Relaxed structures from a DFT study of Te on O's site at the prismatic stacking fault on (11-20) in ZnO (P63mc)

They can include metastable forms and reference structures, such as a clean host or a free molecule. Learned potentials proposed many of the starting structures, and made any amorphous part.

A guest at one site (O119TeZn120), relaxed in r2SCAN:
240
Lattice="10.4233 0 0 0 11.2085 0 -2.6058 0 24.4823" pbc="T T T"
Zn -0.006 0.942 0.682
O 3.234 0.941 0.67
Zn 5.209 0.942 0.698
O 8.443 0.941 0.691
O 0.624 4.687 0.675
Zn 2.6 4.692 0.662
O 5.838 4.687 0.684
Zn 7.813 4.685 0.683
O 8.442 6.55 0.692
Zn -0.006 6.552 0.687
O 3.232 6.554 0.684
Zn 5.209 6.551 0.695
O 0.626 10.287 0.685
Zn 2.602 10.288 0.683
O 5.837 10.286 0.695
Zn 7.814 10.284 0.691
O 0.624 1.893 2.288
Zn 2.599 1.902 2.258
O 5.841 1.893 2.3
Zn 7.815 1.889 2.296
Zn -0.008 3.758 2.29
O 3.234 3.762 2.274
Zn 5.211 3.757 2.301
O 8.441 3.755 2.301
O 0.625 7.494 2.297
Zn 2.601 7.502 2.286
O 5.837 7.494 2.304
Zn 7.813 7.491 2.304
Zn -0.004 9.359 2.304
O 3.232 9.363 2.302
Zn 5.209 9.359 2.314
O 8.444 9.356 2.309
Zn -0.008 0.959 3.899
O 3.244 0.96 3.855
Zn 5.218 0.955 3.914
O 8.442 0.957 3.913
O 0.622 4.699 3.899
Zn 2.597 4.724 3.863
O 5.838 4.702 3.909
Zn 7.813 4.695 3.914
Zn -0.007 6.564 3.915
O 3.232 6.585 3.91
Zn 5.211 6.567 3.926
O 8.442 6.561 3.921
O 0.625 10.303 3.915
Zn 2.602 10.314 3.907
O 5.843 10.298 3.925
Zn 7.819 10.298 3.921
Zn 2.615 1.931 5.422
O 0.64 1.899 5.509
O 5.828 1.899 5.526
Zn 7.801 1.898 5.522
Zn -0.008 3.762 5.516
O 3.232 3.795 5.472
Zn 5.21 3.771 5.53
O 8.442 3.759 5.531
O 0.625 7.505 5.525
O 5.842 7.507 5.536
Zn 7.817 7.501 5.535
Zn 2.6 7.563 5.499
Zn -0.002 9.369 5.534
O 3.239 9.416 5.536
Zn 5.214 9.372 5.546
O 8.446 9.367 5.539
O 3.251 0.994 7.04
Zn 2.593 4.853 7.01
Zn -0.019 0.916 7.082
O 8.449 0.935 7.108
O 0.623 4.714 7.115
O 5.849 4.704 7.135
Zn 7.816 4.708 7.142
Zn -0.008 6.58 7.146
O 3.249 6.686 7.124
Zn 5.238 0.971 7.168
Zn 5.22 6.566 7.156
O 8.444 6.576 7.153
O 0.655 10.285 7.152
Zn 2.631 10.33 7.172
O 5.825 10.295 7.175
Zn 7.801 10.291 7.155
Zn 2.45 2.121 8.384
O 3.252 3.937 8.577
O 0.518 1.892 8.711
O 6.014 1.902 8.712
Zn 5.22 3.723 8.75
O 8.481 9.35 8.749
Zn 7.989 1.902 8.757
Zn 0.018 3.811 8.767
O 8.478 3.8 8.763
O 0.652 7.483 8.771
Zn 2.631 7.523 8.801
O 5.848 7.493 8.783
Zn 7.825 7.487 8.791
Zn 0.034 9.351 8.773
O 3.241 9.418 8.82
Zn 5.22 9.363 8.81
Zn 2.674 4.62 10.346
Zn 0.093 0.971 10.407
Zn 5.718 0.989 10.404
O 8.509 0.965 10.401
O 0.69 4.641 10.371
O 5.866 4.615 10.357
Zn 7.833 4.649 10.372
Zn 0.035 6.585 10.372
O 3.269 6.612 10.381
Zn 5.239 6.574 10.376
O 8.485 6.611 10.385
O 0.662 10.206 10.402
O 5.936 10.195 10.407
Zn 7.91 10.179 10.387
Zn 2.627 10.273 10.445
Te 3.303 1.735 10.701
Zn 0.049 4.625 12.241
Zn 5.225 4.616 12.233
O 8.494 4.59 12.237
O 0.648 6.605 12.25
O 5.887 6.575 12.244
Zn 8.022 0.879 12.341
O 3.26 4.666 12.284
Zn 2.619 6.571 12.254
Zn 7.856 6.557 12.257
Zn 0.007 10.094 12.264
O 3.254 10.106 12.324
O 8.483 10.099 12.252
Zn 5.241 10.241 12.275
O 0.485 0.854 12.39
O 6.06 0.883 12.366
Zn 2.392 0.668 12.778
Zn 5.229 1.814 13.846
O 0.663 3.727 13.846
Zn 2.652 3.675 13.829
O 5.831 3.702 13.834
Zn 7.807 3.713 13.823
Zn 5.226 7.428 13.847
O 8.461 1.862 13.938
Zn -0.004 7.429 13.873
O 3.254 7.387 13.894
O 8.449 7.424 13.878
Zn 2.619 9.213 13.946
O 0.648 9.292 13.901
O 5.825 9.305 13.878
Zn 7.793 9.282 13.87
Zn -0.01 1.894 13.958
O 3.255 1.808 14.081
O 0.635 0.901 15.539
O 5.83 0.905 15.514
Zn 7.796 0.894 15.515
Zn 0.001 4.641 15.47
O 3.236 4.606 15.488
Zn 5.207 4.631 15.463
O 8.448 4.627 15.463
O 0.629 6.504 15.492
Zn 2.605 6.458 15.501
O 5.838 6.499 15.481
Zn 7.81 6.486 15.489
O 3.229 10.222 15.523
O 8.436 10.238 15.476
Zn -0.014 10.252 15.493
Zn 5.209 10.251 15.494
Zn 2.606 0.874 15.675
Zn -0.014 1.849 17.138
O 8.439 1.841 17.119
Zn 5.22 1.851 17.121
O 0.624 3.71 17.093
Zn 2.604 3.709 17.111
O 5.843 3.717 17.091
Zn 7.819 3.71 17.086
Zn -0.006 7.444 17.097
O 3.231 7.429 17.101
Zn 5.209 7.44 17.089
O 8.441 7.442 17.092
O 0.619 9.311 17.107
Zn 2.595 9.286 17.136
O 5.836 9.307 17.106
Zn 7.812 9.308 17.099
O 3.249 1.856 17.216
O 0.622 0.906 18.742
O 5.84 0.907 18.737
Zn 7.812 0.907 18.732
O -1.98 4.652 18.703
Zn -0.004 4.654 18.705
O 3.233 4.654 18.722
Zn 5.209 4.652 18.704
O 0.625 6.518 18.716
Zn 2.602 6.513 18.726
O 5.837 6.518 18.714
Zn 7.812 6.517 18.712
O -1.984 10.25 18.711
Zn -0.008 10.25 18.719
O 3.23 10.245 18.732
Zn 5.208 10.251 18.716
Zn 2.597 0.898 18.793
O -1.982 1.86 20.335
Zn -0.009 1.862 20.341
Zn 5.21 1.859 20.339
O 0.626 3.724 20.323
Zn 2.604 3.724 20.336
O 5.837 3.725 20.326
Zn 7.812 3.726 20.321
O -1.982 7.459 20.322
Zn -0.007 7.459 20.325
O 3.232 7.458 20.333
Zn 5.208 7.458 20.325
O 0.624 9.323 20.336
O 5.835 9.324 20.337
Zn 7.811 9.324 20.331
O 3.236 1.863 20.373
Zn 2.6 9.318 20.351
O 0.625 0.924 21.948
Zn 7.812 0.926 21.948
O -1.981 4.669 21.932
Zn -0.005 4.67 21.929
O 3.232 4.67 21.944
Zn 5.208 4.667 21.936
O 0.625 6.533 21.943
O 5.836 6.532 21.946
Zn 7.812 6.533 21.941
O -1.982 10.27 21.94
Zn -0.006 10.269 21.942
Zn 5.208 10.269 21.945
Zn 2.6 0.924 21.975
O 5.838 0.925 21.955
Zn 2.602 6.532 21.951
O 3.231 10.269 21.953
Zn -0.007 1.878 23.546
O 0.626 3.74 23.545
Zn 7.811 3.741 23.549
Zn -0.006 7.479 23.548
O -1.982 1.876 23.552
O 3.234 1.877 23.57
Zn 5.208 1.874 23.559
Zn 2.603 3.74 23.56
O 5.836 3.74 23.557
O -1.982 7.478 23.55
O 3.232 7.477 23.558
Zn 5.208 7.476 23.555
O 0.625 9.342 23.559
Zn 2.601 9.34 23.57
O 5.837 9.341 23.564
Zn 7.812 9.343 23.558

A guest at one site (O119TeZn120), relaxed in r2SCAN:
240
Lattice="10.4233 0 0 0 11.2085 0 -2.6058 0 24.4823" pbc="T T T"
Zn 2.597 4.682 0.631
Zn -0.006 0.933 0.671
O 3.232 0.932 0.663
Zn 5.208 0.934 0.684
O 8.443 0.933 0.676
O 0.622 4.678 0.662
O 5.839 4.677 0.676
Zn 7.812 4.677 0.67
Zn -0.008 6.542 0.673
O 3.231 6.542 0.657
Zn 5.208 6.541 0.684
O 8.441 6.541 0.683
O 0.624 10.278 0.678
Zn 2.6 10.281 0.664
O 5.837 10.278 0.687
Zn 7.812 10.277 0.683
O 3.243 3.721 2.213
O 0.623 1.87 2.285
Zn 2.601 1.867 2.275
O 5.84 1.864 2.301
Zn 7.815 1.866 2.291
Zn -0.013 3.732 2.263
Zn 5.215 3.729 2.286
O 8.438 3.734 2.279
O 0.621 7.474 2.289
Zn 2.597 7.488 2.258
O 5.837 7.477 2.296
Zn 7.812 7.474 2.298
Zn -0.007 9.34 2.289
O 3.231 9.347 2.274
Zn 5.208 9.343 2.302
O 8.442 9.338 2.295
Zn 2.605 4.671 3.787
Zn -0.003 0.931 3.897
O 3.233 0.948 3.888
Zn 5.206 0.935 3.919
O 8.444 0.933 3.905
O 0.63 4.668 3.874
O 5.828 4.662 3.903
Zn 7.798 4.666 3.892
Zn -0.014 6.528 3.896
O 3.233 6.531 3.853
Zn 5.211 6.53 3.905
O 8.436 6.531 3.914
O 0.622 10.273 3.905
Zn 2.599 10.303 3.876
O 5.841 10.279 3.913
Zn 7.815 10.277 3.908
O 3.235 3.744 5.395
Zn 2.599 7.513 5.427
O 0.658 1.845 5.517
Zn 2.641 1.864 5.537
Zn 7.782 1.856 5.519
Zn -0.009 3.687 5.455
O 8.454 3.702 5.476
O 0.625 7.466 5.506
O 5.831 7.457 5.523
Zn 7.8 7.473 5.525
Zn -0.018 9.328 5.509
O 3.251 9.342 5.453
Zn 5.224 9.329 5.527
O 8.435 9.337 5.523
O 5.809 1.861 5.553
Zn 5.218 3.747 5.552
Zn 2.44 4.848 6.804
O 3.238 0.794 7.08
Zn -0.008 0.866 7.076
O 8.457 0.903 7.097
O 0.496 4.683 7.08
O 6.018 4.681 7.084
Zn 7.99 4.701 7.091
Zn 5.218 6.479 7.134
Zn -0.013 6.589 7.15
O 3.235 6.625 7.051
Zn 2.609 10.146 7.106
O 0.632 10.217 7.145
Zn 7.803 10.256 7.15
Zn 5.217 0.91 7.182
O 8.451 6.599 7.164
O 5.834 10.236 7.16
Zn 2.454 1.396 8.775
O 0.515 1.754 8.768
O 6.023 1.752 8.776
Zn 7.997 1.799 8.778
Zn 0.092 3.709 8.783
Te 3.33 3.717 8.833
Zn 5.829 3.719 8.805
O 8.477 3.739 8.776
O 0.66 7.449 8.776
Zn 2.641 7.404 8.764
O 5.822 7.419 8.765
Zn 7.793 7.483 8.8
Zn 0.008 9.316 8.787
O 3.24 9.287 8.753
Zn 5.213 9.297 8.785
O 8.457 9.347 8.772
Zn 5.25 0.906 10.332
O 3.284 0.738 10.378
Zn 0.023 0.892 10.427
O 8.494 0.944 10.423
Zn 8.049 4.693 10.425
Zn 5.218 6.566 10.397
Zn 0.013 6.68 10.427
O 8.484 6.699 10.432
Zn 2.642 10.013 10.447
O 0.665 10.129 10.421
O 5.88 10.143 10.398
Zn 7.845 10.196 10.399
O 0.462 4.669 10.451
O 6.073 4.684 10.462
O 3.245 6.779 10.505
Zn 2.389 4.872 10.744
Zn 2.658 0.879 12.246
O 5.847 0.969 12.23
O 0.687 0.948 12.269
Zn 7.816 0.943 12.27
Zn 5.263 4.688 12.266
O 8.475 4.706 12.342
Zn 7.792 6.637 12.284
O 0.702 6.664 12.286
O 5.837 6.669 12.282
O 3.268 10.115 12.309
Zn 0.018 10.201 12.288
Zn 5.238 10.203 12.262
O 8.475 10.195 12.274
Zn -0.007 4.736 12.38
O 3.295 4.805 12.447
Zn 2.685 6.802 12.38
Zn 0.013 1.879 13.826
O 3.233 1.858 13.823
Zn 5.214 1.88 13.818
O 8.456 1.867 13.844
O 0.649 3.745 13.89
Zn 2.627 3.735 13.901
O 5.838 3.748 13.863
Zn 7.81 3.73 13.868
Zn -0.003 7.498 13.896
Zn 5.233 7.515 13.91
O 8.453 7.484 13.898
Zn 7.827 9.348 13.885
O 0.628 9.36 13.912
O 5.859 9.38 13.897
O 3.267 7.542 14.024
Zn 2.597 9.381 13.959
O 0.625 0.967 15.472
Zn 2.599 0.972 15.477
O 5.838 0.974 15.463
Zn 7.812 0.95 15.474
Zn -0.006 4.675 15.506
O 3.238 4.662 15.534
Zn 5.209 4.683 15.485
O 8.445 4.662 15.493
O 0.624 6.539 15.5
Zn 2.598 6.514 15.55
O 5.85 6.543 15.507
Zn 7.822 6.526 15.5
Zn -0.011 10.317 15.511
O 3.241 10.327 15.541
Zn 5.214 10.318 15.5
O 8.442 10.296 15.5
Zn -0.006 1.881 17.094
O 3.234 1.88 17.101
Zn 5.209 1.885 17.089
O 8.442 1.876 17.092
O 0.626 3.742 17.112
Zn 2.6 3.738 17.137
O 5.839 3.748 17.101
Zn 7.811 3.739 17.107
Zn -0.003 7.489 17.106
O 3.233 7.489 17.137
Zn 5.208 7.488 17.108
O 8.446 7.484 17.103
Zn 7.812 9.347 17.102
O 0.628 9.353 17.102
Zn 2.605 9.351 17.124
O 5.837 9.354 17.101
O 0.626 0.941 18.704
Zn 2.603 0.94 18.711
O 5.837 0.944 18.703
Zn 7.812 0.939 18.705
O -1.982 4.683 18.714
Zn -0.008 4.685 18.716
O 3.235 4.685 18.736
Zn 5.209 4.684 18.713
O 0.625 6.547 18.716
Zn 2.601 6.546 18.74
O 5.839 6.549 18.721
Zn 7.813 6.547 18.714
O -1.98 10.284 18.715
Zn -0.005 10.286 18.716
O 3.234 10.288 18.733
Zn 5.208 10.287 18.717
O -1.981 1.876 20.318
Zn -0.005 1.876 20.316
O 3.231 1.876 20.326
Zn 5.207 1.876 20.319
O 0.626 3.738 20.317
Zn 2.601 3.739 20.337
O 5.837 3.74 20.323
Zn 7.81 3.739 20.321
O -1.981 7.484 20.326
Zn -0.006 7.485 20.324
O 3.233 7.487 20.345
Zn 5.208 7.484 20.331
O 0.626 9.347 20.323
Zn 2.602 9.348 20.339
O 5.838 9.348 20.328
Zn 7.812 9.348 20.325
O 0.626 0.938 21.926
Zn 2.602 0.94 21.939
O 5.837 0.939 21.932
Zn 7.812 0.939 21.93
O -1.982 4.68 21.93
Zn -0.007 4.68 21.92
O 3.233 4.679 21.943
Zn 5.207 4.678 21.934
O 0.626 6.541 21.929
Zn 2.601 6.542 21.948
O 5.837 6.542 21.941
Zn 7.811 6.543 21.935
O -1.981 10.284 21.937
Zn -0.006 10.285 21.932
O 3.233 10.286 21.948
Zn 5.207 10.284 21.94
O -1.981 1.874 23.544
Zn -0.004 1.873 23.538
Zn 5.206 1.872 23.547
O 0.628 3.734 23.519
O 5.836 3.736 23.543
Zn 7.809 3.736 23.536
O -1.982 7.481 23.546
Zn -0.007 7.484 23.534
O 0.626 9.344 23.539
Zn 7.81 9.345 23.546
O 3.231 1.873 23.554
Zn 2.602 3.737 23.551
O 3.232 7.481 23.557
Zn 5.206 7.48 23.553
Zn 2.602 9.345 23.556
O 5.836 9.344 23.551

A guest at one site (O119TeZn120), relaxed in r2SCAN:
240
Lattice="10.4233 0 0 0 11.2085 0 -2.6058 0 24.4823" pbc="T T T"
Zn -0.007 0.934 0.707
O 3.236 0.932 0.735
Zn 5.21 0.936 0.704
O 8.442 0.934 0.702
O 0.625 4.68 0.702
Zn 2.6 4.683 0.721
O 5.837 4.678 0.704
Zn 7.811 4.678 0.699
Zn -0.007 6.543 0.696
O 3.233 6.543 0.71
Zn 5.209 6.543 0.696
O 8.442 6.541 0.695
O 0.627 10.281 0.698
Zn 2.604 10.28 0.709
O 5.837 10.279 0.697
Zn 7.812 10.278 0.696
O 0.626 1.876 2.311
Zn 2.601 1.876 2.336
O 5.838 1.874 2.316
Zn 7.812 1.873 2.311
Zn -0.006 3.738 2.309
O 3.233 3.738 2.325
Zn 5.208 3.738 2.314
O 8.442 3.737 2.309
O 0.627 7.479 2.306
Zn 2.602 7.479 2.32
O 5.838 7.477 2.311
Zn 7.812 7.477 2.307
Zn -0.004 9.341 2.308
O 3.233 9.341 2.32
Zn 5.208 9.342 2.309
O 8.443 9.341 2.308
Zn -0.006 0.929 3.913
O 3.234 0.931 3.937
Zn 5.208 0.93 3.924
O 8.443 0.931 3.918
O 0.627 4.676 3.917
Zn 2.602 4.677 3.934
O 5.838 4.673 3.927
Zn 7.812 4.675 3.921
Zn -0.005 6.538 3.912
O 3.234 6.54 3.927
Zn 5.208 6.537 3.921
O 8.443 6.538 3.917
O 0.627 10.276 3.919
Zn 2.603 10.277 3.931
O 5.838 10.274 3.924
Zn 7.813 10.276 3.92
O 0.63 1.871 5.514
Zn 2.605 1.875 5.544
O 5.838 1.867 5.536
Zn 7.811 1.873 5.526
Zn -0.004 3.731 5.522
O 3.234 3.738 5.542
Zn 5.208 3.731 5.537
O 8.443 3.735 5.531
O 0.628 7.473 5.521
Zn 2.603 7.478 5.539
O 5.839 7.47 5.536
Zn 7.813 7.476 5.529
Zn -0.003 9.334 5.529
O 3.233 9.341 5.544
Zn 5.208 9.334 5.536
O 8.444 9.339 5.532
Zn -0.007 0.92 7.107
Zn 5.207 0.919 7.139
O 8.444 0.936 7.134
O 0.629 4.662 7.13
Zn 7.812 4.675 7.14
Zn -0.004 6.519 7.118
O 3.235 6.541 7.147
Zn 5.207 6.519 7.138
O 8.446 6.536 7.137
O 0.629 10.271 7.137
O 5.839 10.265 7.149
Zn 7.812 10.283 7.14
O 3.236 0.939 7.151
Zn 2.602 4.679 7.151
O 5.84 4.658 7.153
Zn 2.604 10.287 7.152
O 0.647 1.864 8.703
Zn 0.005 3.721 8.749
O 0.649 7.472 8.71
O 5.849 7.458 8.747
O 8.457 9.336 8.744
Zn 2.62 1.875 8.779
O 5.848 1.856 8.751
Zn 7.819 1.873 8.754
O 3.246 3.743 8.762
Zn 5.218 3.722 8.777
O 8.453 3.737 8.753
Zn 2.621 7.486 8.767
Zn 7.819 7.475 8.753
Zn 0.007 9.327 8.752
Zn 5.216 9.323 8.768
O 3.244 9.352 8.765
Zn 0.022 0.909 10.248
Zn 5.237 0.94 10.335
O 8.478 0.956 10.321
O 0.665 4.643 10.308
Zn 7.839 4.636 10.345
Zn 0.018 6.607 10.301
O 3.274 0.977 10.36
Zn 2.633 4.65 10.352
O 5.873 4.609 10.367
O 3.278 6.606 10.358
Zn 5.243 6.574 10.35
O 8.473 6.601 10.351
O 0.663 10.178 10.358
Zn 2.629 10.238 10.371
O 5.874 10.183 10.368
Zn 7.844 10.204 10.353
O 0.679 1.05 12.079
Zn 7.831 0.932 12.179
O 5.88 0.961 12.194
O 3.254 4.621 12.225
O 8.49 4.617 12.21
Zn 0.033 4.731 12.161
Zn 5.215 4.65 12.23
O 0.68 6.647 12.15
Zn 2.645 6.59 12.228
O 5.867 6.605 12.222
Zn 7.83 6.573 12.216
Zn 5.202 10.234 12.231
O 8.519 10.21 12.216
Zn 2.652 0.997 12.25
O 3.233 10.225 12.256
Zn 0.073 10.26 12.25
Zn -0.168 2.119 13.423
O 3.425 1.901 13.772
Zn 5.395 1.913 13.79
O 8.325 1.906 13.771
Zn 2.624 3.698 13.819
O 5.855 3.815 13.849
Zn 7.813 3.812 13.834
O 0.646 3.874 13.76
Zn 0.014 7.375 13.796
O 8.461 7.424 13.833
Zn 5.208 7.464 13.829
O 0.644 9.231 13.794
O 5.866 9.318 13.792
Zn 7.825 9.288 13.758
O 3.238 7.445 13.851
Zn 2.625 9.333 13.873
Zn 3.201 0.921 15.475
O 5.883 0.944 15.472
Zn 7.919 0.925 15.475
Te 0.697 0.969 15.458
Zn 0.033 4.628 15.484
O 3.202 4.633 15.471
Zn 5.173 4.694 15.475
O 8.475 4.667 15.472
O 0.622 6.518 15.465
Zn 2.599 6.51 15.469
Zn 7.814 6.53 15.47
O 5.838 6.554 15.466
Zn -0.164 9.853 15.474
O 3.425 10.175 15.469
Zn 5.402 10.217 15.47
O 8.313 10.172 15.465
Zn 2.612 3.702 17.113
O 5.848 3.808 17.093
Zn 7.808 3.816 17.104
Zn 0.005 7.354 17.133
O 3.226 7.448 17.085
O 8.45 7.429 17.102
Zn 5.198 7.458 17.095
O 0.632 9.212 17.146
Zn 2.614 9.335 17.053
O 5.854 9.312 17.146
O 3.421 1.906 17.17
Zn 5.396 1.903 17.15
O 8.309 1.907 17.175
O 0.629 3.859 17.202
Zn 7.814 9.291 17.16
Zn -0.173 2.086 17.491
Zn 2.613 0.962 18.696
O 3.225 4.671 18.73
Zn 5.193 4.679 18.731
Zn 2.619 6.544 18.723
O 5.829 6.544 18.726
Zn 7.799 6.543 18.74
O -1.943 10.265 18.725
Zn 0.042 10.285 18.699
O 3.201 10.281 18.691
Zn 5.175 10.269 18.722
O 5.849 0.906 18.773
Zn 7.808 0.896 18.794
O -1.979 4.682 18.753
Zn -0.006 4.737 18.834
O 0.647 6.563 18.792
O 0.631 0.957 18.875
Zn 2.606 3.739 20.347
O 5.83 3.736 20.339
O -1.983 7.484 20.344
O 3.236 7.489 20.338
Zn 5.209 7.485 20.34
O 5.84 9.349 20.337
Zn 2.601 9.355 20.325
Zn 7.816 9.35 20.344
O -1.975 1.876 20.376
O 3.224 1.871 20.35
Zn 5.193 1.871 20.356
O 0.627 3.742 20.399
Zn 7.803 3.736 20.355
Zn -0.006 7.517 20.373
O 0.628 9.369 20.352
Zn -0.001 1.882 20.48
Zn 2.603 6.55 21.948
O 3.235 10.277 21.948
O 0.64 0.926 22.045
Zn 2.611 0.934 21.966
O 5.833 0.937 21.969
Zn 7.804 0.936 21.983
O -1.984 4.681 21.963
Zn -0.008 4.696 21.997
O 3.23 4.683 21.96
Zn 5.205 4.678 21.954
O 5.836 6.542 21.951
Zn 7.811 6.545 21.957
O 0.626 6.555 21.972
O -1.981 10.284 21.959
Zn -0.003 10.281 21.97
Zn 5.21 10.278 21.953
O -1.982 1.881 23.585
Zn -0.008 1.885 23.627
O 3.233 1.879 23.579
Zn 5.206 1.878 23.578
O 0.627 3.745 23.595
Zn 2.603 3.743 23.571
O 5.835 3.742 23.567
Zn 7.809 3.744 23.575
O -1.981 7.48 23.568
Zn -0.005 7.483 23.586
O 3.231 7.48 23.567
Zn 5.206 7.478 23.565
O 0.627 9.343 23.582
Zn 2.603 9.345 23.562
O 5.838 9.342 23.567
Zn 7.813 9.343 23.57

A guest at one site (O119TeZn120), relaxed in r2SCAN:
240
Lattice="10.4233 0 0 0 11.2085 0 -2.6058 0 24.4823" pbc="T T T"
Zn 2.604 4.678 0.54
O 0.63 4.673 0.639
O 3.233 6.538 0.616
Zn 2.599 10.311 0.641
Zn -0.001 0.939 0.667
Zn 5.206 0.943 0.69
O 8.445 0.937 0.674
O 3.234 0.955 0.661
O 5.83 4.668 0.669
Zn 7.799 4.668 0.66
Zn -0.014 6.533 0.657
Zn 5.212 6.536 0.669
O 8.436 6.533 0.674
O 0.622 10.28 0.667
O 5.842 10.287 0.677
Zn 7.815 10.282 0.672
O 3.236 3.749 2.143
Zn -0.008 3.691 2.22
O 8.455 3.701 2.241
Zn 2.6 7.525 2.187
O 3.252 9.352 2.219
O 0.662 1.851 2.287
Zn 2.647 1.868 2.316
O 5.807 1.868 2.325
Zn 7.781 1.855 2.292
Zn 5.218 3.757 2.32
O 0.627 7.476 2.263
O 5.831 7.466 2.287
Zn 7.8 7.473 2.284
Zn -0.018 9.337 2.271
Zn 5.225 9.339 2.29
O 8.435 9.338 2.285
Zn 2.432 4.872 3.533
O 0.491 4.699 3.843
O 6.027 4.701 3.846
O 3.233 6.643 3.817
O 3.237 0.789 3.863
Zn -0.004 0.877 3.85
O 8.459 0.894 3.866
Zn 8.003 4.695 3.865
Zn 5.217 6.496 3.903
Zn -0.008 6.609 3.911
O 8.455 6.599 3.92
Zn 2.61 10.139 3.879
O 0.632 10.222 3.909
O 5.833 10.242 3.927
Zn 7.804 10.248 3.917
Zn 5.219 0.92 3.96
Zn 2.441 1.416 5.543
O 0.497 1.759 5.546
O 6.027 1.761 5.547
Zn 8.004 1.791 5.545
Zn 0.099 3.722 5.547
Zn 5.82 3.722 5.547
O 8.482 3.731 5.547
Zn 2.644 7.403 5.545
O 5.806 7.426 5.548
O 0.659 7.46 5.545
Zn 7.779 7.477 5.545
Zn -0.003 9.323 5.544
O 3.229 9.295 5.543
Zn 5.207 9.306 5.546
O 8.443 9.34 5.546
Te 3.312 3.738 5.555
Zn 5.22 0.908 7.128
O 3.239 0.788 7.22
Zn -0.005 0.861 7.232
O 8.46 0.898 7.224
O 6.03 4.697 7.248
Zn 8.004 4.707 7.223
Zn 5.216 6.488 7.187
Zn -0.01 6.603 7.172
O 8.455 6.609 7.172
Zn 2.609 10.14 7.204
O 0.633 10.21 7.181
O 5.835 10.232 7.166
Zn 7.803 10.254 7.17
O 0.489 4.695 7.251
O 3.236 6.657 7.275
Zn 2.426 4.894 7.565
O 0.674 1.84 8.792
Zn 2.657 1.872 8.772
O 5.819 1.86 8.761
Zn 7.79 1.862 8.806
Zn 5.232 3.75 8.783
O 8.464 3.709 8.845
O 0.642 7.463 8.823
O 5.842 7.456 8.805
Zn 7.81 7.48 8.821
Zn -0.008 9.323 8.83
Zn 5.237 9.329 8.815
O 8.447 9.345 8.803
Zn -0.003 3.678 8.879
O 3.249 3.754 8.936
Zn 2.612 7.534 8.923
O 3.267 9.36 8.866
Zn 0.028 0.974 10.397
O 3.266 1.025 10.413
Zn 5.232 0.985 10.383
O 8.483 1.003 10.4
O 0.67 4.595 10.44
O 5.86 4.599 10.42
Zn 7.823 4.626 10.415
Zn 0.02 6.55 10.405
Zn 5.234 6.562 10.403
O 8.477 6.582 10.398
O 0.658 10.223 10.405
O 5.878 10.236 10.399
Zn 2.626 10.29 10.418
Zn 7.845 10.254 10.395
Zn 2.639 4.592 10.539
O 3.266 6.58 10.457
O 0.664 1.007 12.263
Zn 2.634 1 12.279
O 5.873 1.017 12.254
Zn 7.841 0.981 12.265
Zn 0.013 4.646 12.301
Zn 5.253 4.648 12.294
O 8.472 4.619 12.279
O 0.656 6.602 12.275
Zn 2.625 6.596 12.313
O 5.88 6.608 12.269
Zn 7.846 6.581 12.27
O 3.271 10.247 12.281
O 8.48 10.228 12.263
Zn 0.024 10.255 12.274
Zn 5.239 10.264 12.266
O 3.285 4.643 12.363
Zn 0.004 1.882 13.856
O 3.246 1.871 13.886
Zn 5.22 1.887 13.853
O 8.455 1.865 13.868
O 0.635 3.746 13.886
Zn 2.606 3.727 13.914
O 5.855 3.749 13.889
Zn 7.825 3.729 13.868
Zn 0.003 7.499 13.858
O 3.248 7.495 13.895
Zn 5.221 7.499 13.853
O 8.454 7.478 13.867
Zn 7.822 9.342 13.85
O 0.639 9.361 13.868
Zn 2.613 9.356 13.863
O 5.849 9.366 13.864
O 0.628 0.947 15.476
Zn 2.601 0.93 15.493
O 5.839 0.949 15.477
Zn 7.811 0.929 15.479
Zn -0.007 4.697 15.487
O 3.236 4.684 15.513
Zn 5.208 4.696 15.49
O 8.445 4.678 15.482
Zn 2.602 6.543 15.495
Zn 7.811 6.539 15.477
O 0.628 6.556 15.475
O 5.839 6.559 15.477
Zn -0.006 10.296 15.479
O 3.235 10.282 15.489
Zn 5.208 10.296 15.48
O 8.444 10.276 15.474
Zn -0.005 1.881 17.086
O 3.233 1.877 17.098
Zn 5.208 1.881 17.089
O 8.443 1.875 17.086
O 0.627 3.743 17.083
Zn 2.601 3.739 17.111
O 5.838 3.745 17.093
Zn 7.812 3.739 17.088
Zn -0.006 7.49 17.084
O 3.233 7.486 17.101
Zn 5.208 7.489 17.091
O 8.443 7.482 17.085
Zn 2.602 9.347 17.097
Zn 7.812 9.346 17.086
O 0.626 9.352 17.084
O 5.838 9.353 17.088
O 0.626 0.941 18.695
Zn 2.602 0.94 18.71
O 5.837 0.942 18.702
Zn 7.812 0.94 18.699
O -1.982 4.682 18.696
Zn -0.008 4.685 18.686
O 3.234 4.683 18.714
Zn 5.208 4.683 18.703
O 0.626 6.547 18.691
Zn 2.602 6.546 18.708
O 5.837 6.548 18.702
Zn 7.811 6.546 18.696
O -1.981 10.284 18.698
Zn -0.006 10.288 18.695
O 3.232 10.286 18.708
Zn 5.207 10.286 18.702
O -1.98 1.876 20.311
Zn -0.003 1.876 20.307
O 3.231 1.876 20.323
Zn 5.207 1.875 20.316
O 0.629 3.737 20.283
Zn 2.603 3.74 20.319
O 5.836 3.739 20.311
Zn 7.81 3.739 20.302
O -1.982 7.484 20.307
Zn -0.007 7.488 20.296
O 3.231 7.485 20.318
Zn 5.206 7.484 20.314
O 0.627 9.348 20.302
Zn 2.603 9.348 20.319
O 5.836 9.348 20.314
Zn 7.81 9.348 20.31
O 0.627 0.936 21.915
Zn 2.602 0.938 21.936
O 5.838 0.936 21.927
Zn 7.812 0.937 21.922
O -1.983 4.683 21.91
Zn -0.009 4.688 21.875
O 3.234 4.682 21.926
Zn 5.206 4.681 21.919
O 0.626 6.548 21.902
Zn 2.602 6.546 21.929
O 5.835 6.546 21.927
Zn 7.809 6.547 21.917
O -1.982 10.282 21.923
Zn -0.005 10.285 21.911
O 3.232 10.282 21.932
Zn 5.206 10.28 21.929
O -1.982 1.874 23.535
Zn -0.004 1.871 23.528
Zn 5.21 1.87 23.542
O 0.639 3.725 23.453
Zn 2.611 3.734 23.535
O 5.833 3.737 23.528
Zn 7.804 3.736 23.511
O -1.984 7.48 23.532
Zn -0.009 7.495 23.503
O 3.231 7.483 23.541
Zn 5.205 7.478 23.543
Zn 2.602 9.349 23.549
O 5.836 9.342 23.542
Zn 7.811 9.345 23.535
O 0.625 9.353 23.523
O 3.235 1.868 23.552
